Relaxed structures: amorphous Co72Ta11Fe10B7

A learned potential made each cell by melting and quenching, and DFT then relaxed it at 0 K.

A cell of the glass, with its volume free (7 B, 72 Co, 10 Fe and 11 Ta atoms), relaxed in r2SCAN:
100
Lattice="10.4335 0 0 0 10.4335 0 0 0 10.4335" pbc="T T T"
B 7.872 3.031 0.216
Co 3.274 0.453 0.291
Co 7.927 1.051 0.586
Ta 10.171 2.974 0.729
Fe 8.864 7.324 0.747
Co 1.768 4.772 0.756
Fe 2.009 8.997 0.857
Co 5.569 0.19 1.036
Co 3.397 6.674 1.02
Co 8.146 4.936 1.125
Co 0.952 6.935 1.203
Ta 6.145 6.874 1.254
Co 6.099 2.52 1.354
Co 7.51 9.126 1.441
Co 10.121 9.198 1.502
Ta 4.218 4.354 1.837
Co 1.411 1.045 1.994
Co 3.825 1.891 2.131
Co 4.344 8.83 2.064
Co 9.482 0.798 2.368
Co 8.061 2.97 2.475
Co 10.114 5.169 2.469
Co 1.806 3.253 2.56
B 2.9 10.187 2.578
Co 7.088 0.639 2.808
Co 6.454 4.857 2.912
Co 2.418 7.838 2.865
Co 2.068 5.611 2.996
Fe 8.166 6.648 3.13
Co 10.289 7.527 3.15
Co 4.548 6.6 3.262
Co 6.267 8.476 3.346
Co 4.85 0.259 3.435
Co 10.145 2.88 3.375
Co 1.09 9.632 3.527
Co 8.636 9.362 3.678
Ta 5.867 2.632 4.11
Co 2.819 1.168 4.242
Co 3.361 3.762 4.221
B 6.383 6.507 4.207
Co 0.338 1.045 4.516
Fe 3.501 9.063 4.524
Co 0.781 4.553 4.645
Co 8.257 4.144 4.693
Fe 8.284 1.376 4.756
Fe 1.371 7.608 4.937
Co 6.454 10.168 4.935
Co 3.161 6.097 5.038
B 9.807 2.863 5.346
Co 5.494 4.996 5.273
Co 7.597 7.858 5.346
Ta 9.649 6.349 5.435
Co 5.121 7.588 5.523
Co 9.96 9.156 5.551
Ta 1.745 2.646 6.033
Co 4.329 2.52 6.086
B 8.156 9.937 6.099
B 3.613 4.378 6.191
Co 1.67 10.229 6.187
Co 4.226 10.35 6.361
Fe 9.815 1.181 6.649
Co 6.332 1.341 6.612
Co 2.904 7.976 6.601
Co 8.012 2.862 6.835
Co 1.624 5.503 6.76
Co 7.98 5.359 6.905
Co 10.077 3.962 6.957
Co 6.357 9.201 6.993
Co 4.035 5.983 7.311
Fe 0.72 7.888 7.261
Co 6.315 6.817 7.384
Ta 5.801 4.254 7.746
Ta 8.571 8.086 7.742
B 4.964 2.164 7.948
Co 3.12 3.648 8.024
Co 4.565 8.263 8.025
Co 7.831 0.228 8.099
Co 3.186 1.312 8.05
Co 10.009 6.018 8.121
Co 10.328 9.957 8.092
Co 1.012 1.778 8.428
Ta 2.38 9.565 8.667
Ta 5.335 0.12 8.938
Co 1.009 4.151 8.902
Fe 9.184 1.816 9.011
Co 8.574 4.115 9.006
Co 6.758 2.297 9.081
Ta 2.213 6.601 9.131
Co 7.633 6.179 9.372
Co 5.158 6.463 9.451
Co 6.744 8.456 9.557
Co 0.238 8.161 9.665
Co 3.78 4.754 9.848
Co 4.526 2.445 10.007
Co 8.847 9.665 9.955
Co 10.091 5.55 10.324
Co 4.286 8.558 10.28
Co 0.481 0.449 10.364
Co 2.243 2.576 10.402
Fe 6.218 4.407 10.392

A cell of the glass, with its volume free (7 B, 72 Co, 10 Fe and 11 Ta atoms), relaxed in r2SCAN:
100
Lattice="10.4523 0 0 0 10.4523 0 0 0 10.4523" pbc="T T T"
Co 0.438 9.892 0.215
Co 8.396 0.811 0.252
Co 8.589 3.134 0.33
Co 9.239 5.487 0.259
Ta 4.039 4.047 0.717
Ta 5.481 8.338 0.716
Fe 6.381 2.326 0.755
Co 4.91 0.527 0.887
Fe 0.567 3.671 0.886
Co 7.054 4.855 0.923
Co 2.906 9.413 0.904
Ta 2.422 1.432 1
Co 1.2 7.82 1.409
Co 2.402 5.61 1.775
Co 7.982 7.372 1.754
Co 10.285 1.436 1.859
Co 9.347 9.324 1.895
Co 5.377 5.959 2.045
Co 0.014 5.833 2.148
Co 6.992 10.049 2.14
B 1.074 10.06 2.064
Fe 8.969 3.974 2.439
Co 3.583 7.486 2.422
B 5.898 1.402 2.525
Co 4.133 2.32 2.529
Co 7.994 1.754 2.574
Co 6.242 3.678 2.899
Ta 4.358 10.09 3.088
Ta 1.471 3.681 3.183
Co 5.928 7.894 3.257
Co 1.859 0.989 3.364
Co 3.81 4.572 3.39
Co 2.115 9.021 3.373
Co 7.701 5.876 3.559
Co 10.102 7.523 3.668
Co 10.303 10.096 3.784
Co 10.086 2.122 4.039
Co 1.891 6.502 3.988
Co 8.044 8.62 3.999
Co 9.834 4.951 4.436
Co 5.841 1.634 4.499
Fe 8.008 0.476 4.63
Fe 3.233 2.314 4.642
Co 8.128 3.163 4.592
Co 5.455 5.513 4.609
Co 3.923 7.857 4.818
B 6.346 3.795 5.011
Co 5.886 9.71 5.196
Co 3.279 0.062 5.328
Co 1.1 8.559 5.278
Co 0.991 0.888 5.535
Co 0.976 3.355 5.648
Fe 6.281 7.409 5.604
Co 8.936 7.183 5.768
Co 4.735 3.302 5.94
Ta 3.216 5.177 5.917
Co 7.703 5.191 5.871
Co 0.579 6.098 5.949
Co 9.61 9.6 5.997
B 7.672 8.95 6.113
Co 9.271 1.69 6.239
Co 2.49 7.377 6.705
Co 6.999 2.728 6.79
Co 9.448 3.985 6.754
Fe 5.177 0.831 6.858
Co 4.115 9.072 6.973
Co 7.606 0.266 7.057
Ta 2.847 2.161 7.241
Co 5.806 4.886 7.197
Co 1.773 9.924 7.152
Co 0.358 7.96 7.494
Fe 1.384 4.658 7.631
Fe 7.151 6.65 7.629
Co 0.468 2.187 7.744
B 5.117 2.787 7.827
Co 4.633 6.859 7.765
Co 8.56 8.407 7.943
Co 9.61 6.111 8.077
B 2.853 6.182 8.316
Ta 6.188 9.013 8.324
Ta 9.93 10.36 8.405
Co 3.803 4.426 8.515
Fe 8.463 2.186 8.564
Co 7.912 4.633 8.607
Co 6.274 1.217 8.951
Co 1.977 0.612 9.138
Co 10.12 3.956 9.101
Ta 2.326 8.419 9.15
Co 4.206 10.165 9.234
Co 6.107 3.603 9.349
Co 4.12 2.1 9.5
Co 1.984 3.141 9.513
Co 5.693 5.91 9.656
Co 7.696 6.908 9.869
Co 10.094 7.774 9.896
Co 0.058 1.775 10.037
Ta 1.291 5.771 9.988
Co 8.103 9.088 10.293
Co 3.643 6.641 10.384
B 6.478 10.289 10.388

A cell of the glass, with its volume free (7 B, 72 Co, 10 Fe and 11 Ta atoms), relaxed in r2SCAN:
100
Lattice="10.426 0 0 0 10.426 0 0 0 10.426" pbc="T T T"
Fe 4.897 1.91 0.198
Ta 10.283 7.226 0.167
Fe 3.381 7.493 0.22
Co 7.309 10.381 0.24
Fe 0.741 2.828 0.312
Co 1.784 5.11 0.32
Co 1.244 0.363 0.422
Co 8.487 3.872 0.492
Co 3.614 9.922 0.503
Co 9.203 1.54 0.695
Co 5.822 8.689 0.808
Co 3.935 4.12 1.172
Co 6.892 2.189 1.317
Co 2.836 1.85 1.382
Co 5.127 6.209 1.436
Co 1.716 8.471 1.464
Co 8.261 8.232 1.596
Co 5.331 0.344 1.923
Fe 10.33 4.894 1.857
Co 6.219 4.211 2.087
Co 7.962 5.776 2.17
Fe 2.471 6.265 2.19
Co 10.351 9.677 2.22
B 6.509 7.371 2.273
Fe 0.494 1.652 2.521
Co 1.891 3.779 2.464
Ta 8.039 0.286 2.601
Co 2.421 10.407 2.669
Co 4.642 2.516 2.797
Fe 8.63 3.21 2.774
Co 10.16 7.153 2.807
Ta 4.094 8.545 2.814
Co 6.598 8.993 3.42
Co 3.934 4.668 3.468
Co 6.762 2.225 3.736
Co 5.277 6.686 3.852
Co 1.634 8.158 3.913
Co 2.622 2.013 4.019
Co 9.233 5.158 4.144
Co 1.214 5.577 4.056
Fe 7.75 7.076 4.139
Co 5.179 0.488 4.18
Co 0.237 3.334 4.172
B 3.102 6.603 4.228
Co 9.258 8.984 4.226
Co 0.765 0.089 4.367
Co 9.237 1.361 4.429
Fe 6.498 4.71 4.386
Co 2.31 3.88 5.334
Ta 3.084 10.313 5.261
Co 10.108 6.979 5.376
Co 7.325 0.408 5.463
Ta 4.794 2.705 5.529
Co 5.619 8.952 5.461
Ta 8.21 3.21 5.635
Co 4.225 5.42 5.622
Co 3.66 7.896 5.641
Co 0.754 1.906 5.926
Co 5.96 6.763 6.14
Co 1.179 8.854 6.14
Co 8.135 5.631 6.164
Co 2.07 6.302 6.152
Co 9.704 10.286 6.238
Ta 8.106 8.231 6.555
Co 5.268 0.457 6.81
Ta 0.164 4.616 6.773
Co 2.883 1.771 6.915
Co 5.993 4.444 6.978
B 0.562 7.046 7.169
Co 6.811 2.143 7.294
Co 9.358 2.036 7.497
B 2.202 7.883 7.538
Ta 3.171 4.38 7.615
Co 3.423 9.533 7.655
Fe 0.992 0.263 7.917
Co 4.051 7.036 7.881
Co 5.938 8.654 7.852
Co 6.981 6.324 8.116
Co 9.317 6.443 8.171
Co 10.248 8.588 8.22
Ta 8.192 0.024 8.295
Co 4.806 2.451 8.306
Co 8.225 4.176 8.261
Co 1.05 2.719 8.376
Co 1.592 6.401 8.758
Co 5.442 0.145 9.191
Co 2.976 0.957 9.236
B 9.44 2.835 9.347
B 10.237 1.241 9.38
B 4.451 8.78 9.366
Co 1.887 8.894 9.441
Co 7.371 2.144 9.473
Co 10.246 4.778 9.527
Co 7.925 8.202 9.459
Ta 5.958 4.307 9.674
Co 3.814 5.506 9.69
Co 5.622 7.04 9.699
Co 2.932 3.208 9.777
Co 7.942 6.02 10.312
Co 9.674 9.747 10.305

A cell of the glass, with its volume free (7 B, 72 Co, 10 Fe and 11 Ta atoms), relaxed in r2SCAN:
100
Lattice="10.4417 0 0 0 10.4417 0 0 0 10.4417" pbc="T T T"
Co 2.086 5.419 0.045
Co 6.655 5.803 0.117
Co 7.001 1.323 0.347
Co 4.309 2.252 0.277
Co 6.406 3.464 0.363
B 2.501 7.394 0.502
Co 7.79 7.775 0.511
Co 4.345 6.739 0.64
B 9.474 1.466 0.678
Fe 1.191 9.091 0.712
Fe 8.974 3.439 0.867
Fe 2.399 0.716 1.157
B 9.559 8.701 1.222
Co 4.767 0.14 1.257
Co 4.826 4.695 1.507
Co 2.764 3.589 1.584
Fe 0.501 7.013 1.584
Co 5.642 8.365 1.687
Co 0.562 4.567 1.764
Co 8.803 5.64 1.897
Co 10.092 0.013 1.972
Co 0.574 2.162 2
Co 3.149 8.602 2.015
Co 7.169 10.05 2.175
Co 7.099 4.071 2.434
Co 8.342 1.684 2.523
Fe 5.8 1.937 2.492
Fe 2.572 5.872 2.466
Co 6.522 6.311 2.502
Co 8.585 7.765 2.715
Co 3.389 1.844 2.864
Co 9.39 3.728 3.276
Co 1.725 10.328 3.294
Co 4.514 7.018 3.366
Co 0.265 8.553 3.421
Ta 4.454 4.208 3.853
Ta 4.384 10.034 3.88
Co 0.228 5.991 3.968
Co 8.878 10.049 3.973
Ta 1.521 3.65 4.054
Fe 2.394 7.9 4.093
Fe 10.244 1.538 4.285
Co 8.156 5.708 4.311
Ta 6.734 8.284 4.313
Co 6.794 0.512 4.437
Ta 7.194 3.046 4.686
Co 4.81 1.984 4.78
Co 2.245 1.367 4.93
Co 2.93 5.851 5.045
Co 9.204 7.748 5.043
Co 5.773 5.82 5.187
Co 9.59 3.671 5.547
Co 4.575 7.909 5.656
Co 0.213 9.99 5.748
Co 2.476 9.483 5.781
Co 0.936 7.377 5.907
Co 3.033 3.515 6.138
B 7.35 4.937 6.051
Co 0.946 4.915 6.171
Co 8.13 9.682 6.209
Co 8.894 1.426 6.299
Co 6.373 1.346 6.558
Co 5.351 3.652 6.567
Co 7.234 7.273 6.606
Co 9.13 5.704 6.671
Ta 3.82 0.944 6.774
B 2.921 7.7 6.762
Fe 5.931 9.476 6.838
Ta 0.974 1.995 7.069
Co 4.225 5.825 7.057
B 2.219 6.163 7.057
Co 7.862 3.297 7.24
Co 9.535 8.047 7.269
Co 3.891 9.096 7.837
Co 6.489 5.249 7.873
Co 9.666 10.359 7.996
Co 10.127 3.993 8.122
Co 2.177 4.509 8.173
Co 0.524 6.345 8.221
Ta 1.389 9.046 8.192
Co 7.425 0.694 8.443
Co 3.474 2.595 8.478
Co 7.782 8.846 8.53
Co 5.998 2.678 8.653
Co 8.299 6.543 8.774
Co 2.954 6.949 8.838
Ta 5.571 7.448 8.811
Co 5.085 0.532 9.009
Co 9.15 2.066 9.139
Co 2.719 0.553 9.256
Co 8.004 4.22 9.334
Ta 4.413 4.703 9.374
Co 9.858 8.152 9.695
Co 0.51 0.567 9.905
B 1.152 7.215 9.904
Ta 1.281 2.978 10.022
Fe 9.921 5.571 10.225
Co 3.763 9.016 10.176
Co 6.357 9.529 10.23
Co 8.715 10.157 10.385
